Relaxed surfaces of AlGaCo6B6 (Cmcm)

Miller indices refer to the conventional cell with roughly a = 3.0 Å, b = 30.1 Å, c = 5.6 Å. A slab's termination, or an adsorbate's site, needn't be the most stable one. Unless it was free, the lattice is the bulk crystal's, which may come from another functional.

A (010) slab (2 Al, 12 B, 12 Co and 2 Ga atoms), relaxed in RPBE:
28
Lattice="3.018 0 0 0 5.7241 0 0 0 26.8172" pbc="T T F"
Ga 0 4.293 6.656
Al 0 1.431 7.013
Co 1.509 0.043 8.716
Co 1.509 2.819 8.716
B 0 4.293 9.221
B 0 1.431 9.293
B 1.509 4.293 10.244
B 1.509 1.431 10.306
Co 0 2.88 10.78
Co 0 5.706 10.78
Co 1.509 1.431 12.396
Co 1.509 4.293 12.396
B 0 2.864 12.88
B 0 5.722 12.88
B 1.509 0.002 13.938
B 1.509 2.86 13.938
Co 0 1.431 14.421
Co 0 4.293 14.421
Co 1.509 0.018 16.038
Co 1.509 2.844 16.038
B 0 4.293 16.511
B 0 1.431 16.574
B 1.509 4.293 17.524
B 1.509 1.431 17.596
Co 0 2.905 18.101
Co 0 5.681 18.101
Al 1.509 4.293 19.804
Ga 1.509 1.431 20.161

A (010) slab with C added as an adsorbate (4 Al, 24 B, 1 C, 24 Co and 4 Ga atoms), relaxed in RPBE with the first 28 atoms held:
57
Lattice="-6.0361 0 0 -3.018 -5.7241 0 0 0 26.8172" pbc="T T F"
Ga -6.036 -1.431 5.406
Ga -3.018 -1.431 5.406
Al -6.036 -4.293 5.763
Al -3.018 -4.293 5.763
Co -7.545 -5.681 7.466
Co -4.527 -5.681 7.466
Co -7.545 -2.905 7.466
Co -4.527 -2.905 7.466
B -6.036 -4.293 8.043
B -3.018 -4.293 8.043
B -6.036 -1.431 7.971
B -3.018 -1.431 7.971
B -4.527 -1.431 8.994
B -1.509 -1.431 8.994
B -7.545 -4.293 9.056
B -4.527 -4.293 9.056
Co -6.036 -2.844 9.53
Co -3.018 -2.844 9.53
Co -6.036 -0.018 9.53
Co -3.018 -0.018 9.53
Co -7.545 -4.293 11.146
Co -4.527 -4.293 11.146
Co -4.527 -1.431 11.146
Co -1.509 -1.431 11.146
B -6.036 -2.86 11.63
B -3.018 -2.86 11.63
B -6.036 -0.002 11.63
B -3.018 -0.002 11.63
B -7.544 -5.722 12.684
B -4.528 -5.722 12.684
B -7.543 -2.864 12.687
B -4.529 -2.864 12.687
Co -6.036 -4.294 13.171
Co -3.018 -4.284 13.177
Co -6.036 -1.428 13.171
Co -3.018 -1.44 13.175
Co -7.534 -5.705 14.781
Co -4.537 -5.705 14.78
Co -7.535 -2.877 14.807
Co -4.537 -2.878 14.807
B -6.036 -1.416 15.248
B -6.036 -4.31 15.321
B -3.018 -4.277 15.305
B -3.018 -1.449 15.259
B -7.541 -4.287 16.326
B -4.531 -4.288 16.327
B -4.528 -1.433 16.266
B -1.507 -1.433 16.266
Co -6.036 -0.018 16.793
Co -6.036 -2.813 16.883
Co -3.018 -2.84 16.925
Co -3.016 -0.102 16.858
Al -4.528 -1.344 18.564
Al -1.514 -1.341 18.564
Ga -7.543 -4.275 18.848
Ga -4.517 -4.272 18.856
C -6.038 -2.671 18.947

A (010) slab with O added as an adsorbate (4 Al, 24 B, 24 Co, 4 Ga and 1 O atoms), relaxed in RPBE with the first 28 atoms held:
57
Lattice="-6.0361 0 0 -3.018 -5.7241 0 0 0 26.8172" pbc="T T F"
Ga -6.036 -1.431 5.406
Ga -3.018 -1.431 5.406
Al -6.036 -4.293 5.763
Al -3.018 -4.293 5.763
Co -7.545 -5.681 7.466
Co -4.527 -5.681 7.466
Co -7.545 -2.905 7.466
Co -4.527 -2.905 7.466
B -6.036 -4.293 8.043
B -3.018 -4.293 8.043
B -6.036 -1.431 7.971
B -3.018 -1.431 7.971
B -4.527 -1.431 8.994
B -1.509 -1.431 8.994
B -7.545 -4.293 9.056
B -4.527 -4.293 9.056
Co -6.036 -2.844 9.53
Co -3.018 -2.844 9.53
Co -6.036 -0.018 9.53
Co -3.018 -0.018 9.53
Co -7.545 -4.293 11.146
Co -4.527 -4.293 11.146
Co -4.527 -1.431 11.146
Co -1.509 -1.431 11.146
B -6.036 -2.86 11.63
B -3.018 -2.86 11.63
B -6.036 -0.002 11.63
B -3.018 -0.002 11.63
B -4.529 -5.723 12.688
B -4.525 -2.863 12.688
B -1.511 -2.862 12.688
B -4.525 0 12.688
Co -6.038 -4.288 13.174
Co -3.016 -4.298 13.174
Co -6.036 -1.431 13.173
Co -3.018 -1.431 13.168
Co -7.513 -5.72 14.794
Co -4.558 -5.719 14.784
Co -4.496 -2.868 14.784
Co -1.541 -2.866 14.794
B -6.033 -4.311 15.307
B -3.021 -4.275 15.307
B -6.036 -1.431 15.251
B -3.018 -1.431 15.291
B -7.545 -4.293 16.316
B -4.527 -4.293 16.326
B -4.535 -1.427 16.293
B -1.501 -1.435 16.293
Co -6.026 -2.859 16.777
Co -0.01 -0.003 16.777
Co -3.043 -2.79 16.953
Co -2.993 -0.072 16.953
Al -1.388 -1.467 18.575
Al -4.648 -1.396 18.575
Ga -7.545 -4.293 18.748
Ga -4.527 -4.293 18.892
O -6.036 -1.431 19.686
